Relaxed structures: Ta7Ir

One point defect at a time was put into Ta7Ir: Ta vacancy (12-fold site); Ta vacancy (14-fold site); Ir vacancy. The perfect cell has 32 atoms. Its lattice was held, and the atoms relaxed.

Ta7Ir (Pm-3), relaxed in r2SCAN+SOC:
{"group": "Pm-3", "cell": {"a": 5.205}, "sites": [["Ir", "1b", 0.5, 0.5, 0.5], ["Ta", "1a", 0, 0, 0], ["Ta", "6f", 0, 0.5, 0.2523]]}

A neutral Ta vacancy (12-fold site) in Ta7Ir (Pm-3), 32-atom cell, relaxed in r2SCAN:
{"group": "Im-3", "cell": {"a": 10.412}, "sites": [["Ir", "8c", 0.25, 0.25, 0.25], ["Ta", "6b", 0, 0, 0.5], ["Ta", "24g", 0, 0.2506, 0.372], ["Ta", "24g", 0, 0.2522, 0.1244]]}

A neutral Ta vacancy (12-fold site) in Ta7Ir (Pm-3), 32-atom cell, relaxed in PBEsol:
{"group": "Im-3", "cell": {"a": 10.351}, "sites": [["Ir", "8c", 0.25, 0.25, 0.25], ["Ta", "6b", 0, 0, 0.5], ["Ta", "24g", 0, 0.2506, 0.3722], ["Ta", "24g", 0, 0.2513, 0.1245]]}

A neutral Ta vacancy (12-fold site) in Ta7Ir (Pm-3), 32-atom cell, relaxed in r2SCAN+SOC:
{"group": "Im-3", "cell": {"a": 10.409}, "sites": [["Ir", "8c", 0.25, 0.25, 0.25], ["Ta", "6b", 0, 0, 0.5], ["Ta", "24g", 0, 0.2506, 0.372], ["Ta", "24g", 0, 0.2522, 0.1244]]}

A neutral Ta vacancy (14-fold site) in Ta7Ir (Pm-3), 32-atom cell, relaxed in r2SCAN:
{"group": "Imm2", "cell": {"a": 10.412, "b": 10.412, "c": 10.412}, "sites": [["Ir", "4c", 0.246, 0.5, 0.2481], ["Ir", "4c", 0.2494, 0.5, 0.7498], ["Ta", "2a", 0, 0, 0.1218], ["Ta", "2a", 0, 0, 0.3795], ["Ta", "2a", 0, 0, 0.8441], ["Ta", "2b", 0, 0.5, 0.1274], ["Ta", "2b", 0, 0.5, 0.375], ["Ta", "2b", 0, 0.5, 0.6237], ["Ta", "2b", 0, 0.5, 0.8742], ["Ta", "4d", 0, 0.2427, 0.5058], ["Ta", "4d", 0, 0.2456, 0.9978], ["Ta", "8e", 0.1243, 0.2461, 0.2523], ["Ta", "8e", 0.1285, 0.2552, 0.7532], ["Ta", "8e", 0.2454, 0.3761, 0.0019], ["Ta", "8e", 0.2499, 0.1238, 0.9989]]}

A neutral Ta vacancy (14-fold site) in Ta7Ir (Pm-3), 32-atom cell, relaxed in PBEsol:
{"group": "Imm2", "cell": {"a": 10.351, "b": 10.351, "c": 10.351}, "sites": [["Ir", "4c", 0.2456, 0.5, 0.2485], ["Ir", "4c", 0.2496, 0.5, 0.75], ["Ta", "2a", 0, 0, 0.1218], ["Ta", "2a", 0, 0, 0.3811], ["Ta", "2a", 0, 0, 0.8432], ["Ta", "2b", 0, 0.5, 0.1272], ["Ta", "2b", 0, 0.5, 0.3749], ["Ta", "2b", 0, 0.5, 0.6241], ["Ta", "2b", 0, 0.5, 0.874], ["Ta", "4d", 0, 0.2428, 0.5059], ["Ta", "4d", 0, 0.2455, 0.9977], ["Ta", "8e", 0.1243, 0.2462, 0.2522], ["Ta", "8e", 0.1286, 0.2545, 0.7529], ["Ta", "8e", 0.2458, 0.376, 0.0018], ["Ta", "8e", 0.2499, 0.1237, 0.999]]}

A neutral Ta vacancy (14-fold site) in Ta7Ir (Pm-3), 32-atom cell, relaxed in r2SCAN+SOC:
{"group": "Imm2", "cell": {"a": 10.409, "b": 10.409, "c": 10.409}, "sites": [["Ir", "4c", 0.2459, 0, 0.2481], ["Ir", "4c", 0.2497, 0, 0.7498], ["Ta", "2a", 0, 0, 0.1273], ["Ta", "2a", 0, 0, 0.3749], ["Ta", "2a", 0, 0, 0.6239], ["Ta", "2a", 0, 0, 0.8742], ["Ta", "2b", 0, 0.5, 0.1218], ["Ta", "2b", 0, 0.5, 0.38], ["Ta", "2b", 0, 0.5, 0.8441], ["Ta", "4d", 0, 0.2544, 0.9978], ["Ta", "4d", 0, 0.257, 0.5059], ["Ta", "8e", 0.1243, 0.2537, 0.2523], ["Ta", "8e", 0.1285, 0.2448, 0.7531], ["Ta", "8e", 0.2455, 0.1239, 0.0019], ["Ta", "8e", 0.2499, 0.3762, 0.9988]]}

A neutral Ir vacancy in Ta7Ir (Pm-3), 32-atom cell, relaxed in r2SCAN:
{"group": "Im-3", "cell": {"a": 10.412}, "sites": [["Ir", "6b", 0, 0, 0.5], ["Ta", "8c", 0.25, 0.25, 0.25], ["Ta", "24g", 0, 0.1244, 0.255], ["Ta", "24g", 0, 0.3756, 0.2514]]}

A neutral Ir vacancy in Ta7Ir (Pm-3), 32-atom cell, relaxed in PBEsol:
{"group": "Im-3", "cell": {"a": 10.351}, "sites": [["Ir", "6b", 0, 0, 0.5], ["Ta", "8c", 0.25, 0.25, 0.25], ["Ta", "24g", 0, 0.1245, 0.2539], ["Ta", "24g", 0, 0.3758, 0.2514]]}

A neutral Ir vacancy in Ta7Ir (Pm-3), 32-atom cell, relaxed in r2SCAN+SOC:
{"group": "Im-3", "cell": {"a": 10.409}, "sites": [["Ir", "6b", 0, 0, 0.5], ["Ta", "8c", 0.25, 0.25, 0.25], ["Ta", "24g", 0, 0.1244, 0.2551], ["Ta", "24g", 0, 0.3756, 0.2514]]}
